Relaxed structures: Fm-3m PbSe(110) on P3221 SiO2(01-11)

4 cells of PbSe(110) on 3 of SiO2(01-11), with [1-12] along [1-213]; the film is strained by −2.9% and −3.6% in the plane and +3.1% along its normal. The learned potential PET-MAD placed the film on the substrate, for up to three pairs of terminations. DFT then relaxed up to 6 Å on each side of the interface, with the rest of the substrate held and the rest of the film rigid, and the same atoms of each slab alone.

The strained slab of Fm-3m PbSe(110) alone (44 Pb and 44 Se atoms), relaxed in r2SCAN+rVV10:
88
Lattice="-2.437 6.8404 0 -12.185 -6.8404 0 0 0 35.84" pbc="T T F"
Se -11.686 -4.272 6.865
Pb -6.786 -2.579 6.931
Se -9.248 -0.851 6.865
Se -1.937 -0.851 6.865
Pb -11.66 0.842 6.93
Pb -4.348 0.841 6.93
Se -6.811 2.568 6.865
Pb -1.913 4.263 6.93
Se -8.042 -4.263 8.899
Pb -10.474 -2.557 8.857
Se -12.916 -0.842 8.898
Se -5.604 -0.842 8.898
Pb -8.037 0.865 8.857
Pb -0.726 0.864 8.856
Se -3.167 2.578 8.898
Pb -5.599 4.285 8.856
Se -11.697 -4.263 11.306
Pb -6.827 -2.55 11.326
Se -9.26 -0.843 11.305
Se -1.949 -0.843 11.306
Pb -11.701 0.87 11.326
Pb -4.389 0.871 11.325
Se -6.823 2.578 11.305
Pb -1.952 4.29 11.326
Se -8.037 -4.266 13.438
Pb -10.474 -2.556 13.438
Se -12.911 -0.845 13.438
Se -5.6 -0.845 13.438
Pb -8.037 0.865 13.438
Pb -0.726 0.865 13.438
Se -3.163 2.575 13.438
Pb -5.6 4.285 13.438
Se -11.693 -4.266 15.679
Pb -6.819 -2.556 15.679
Se -9.256 -0.846 15.679
Se -1.945 -0.846 15.679
Pb -11.693 0.865 15.679
Pb -4.382 0.865 15.679
Se -6.819 2.575 15.679
Pb -1.945 4.285 15.679
Se -8.037 -4.266 17.919
Pb -10.474 -2.556 17.919
Se -12.911 -0.845 17.919
Se -5.6 -0.845 17.919
Pb -8.037 0.865 17.919
Pb -0.726 0.865 17.919
Se -3.163 2.575 17.919
Pb -5.6 4.285 17.919
Se -11.693 -4.266 20.16
Pb -6.819 -2.556 20.16
Se -9.256 -0.846 20.16
Se -1.945 -0.846 20.16
Pb -11.693 0.865 20.16
Pb -4.382 0.865 20.16
Se -6.819 2.575 20.16
Pb -1.945 4.285 20.16
Se -8.037 -4.266 22.401
Pb -10.474 -2.556 22.401
Se -12.911 -0.845 22.401
Se -5.6 -0.845 22.401
Pb -8.037 0.865 22.401
Pb -0.726 0.865 22.401
Se -3.163 2.575 22.401
Pb -5.6 4.285 22.401
Se -11.688 -4.269 24.535
Pb -6.815 -2.555 24.536
Se -9.251 -0.849 24.535
Se -1.94 -0.849 24.535
Pb -11.689 0.865 24.536
Pb -4.378 0.865 24.536
Se -6.814 2.571 24.535
Pb -1.941 4.285 24.536
Se -8.032 -4.268 27.005
Pb -10.47 -2.557 27.021
Se -12.906 -0.848 27.005
Se -5.595 -0.848 27.005
Pb -8.033 0.864 27.021
Pb -0.722 0.864 27.021
Se -3.158 2.572 27.005
Pb -5.596 4.284 27.021
Se -11.684 -4.27 29.015
Pb -6.823 -2.549 28.985
Se -9.247 -0.85 29.015
Se -1.936 -0.85 29.015
Pb -11.697 0.872 28.985
Pb -4.386 0.872 28.985
Se -6.81 2.57 29.015
Pb -1.949 4.292 28.985
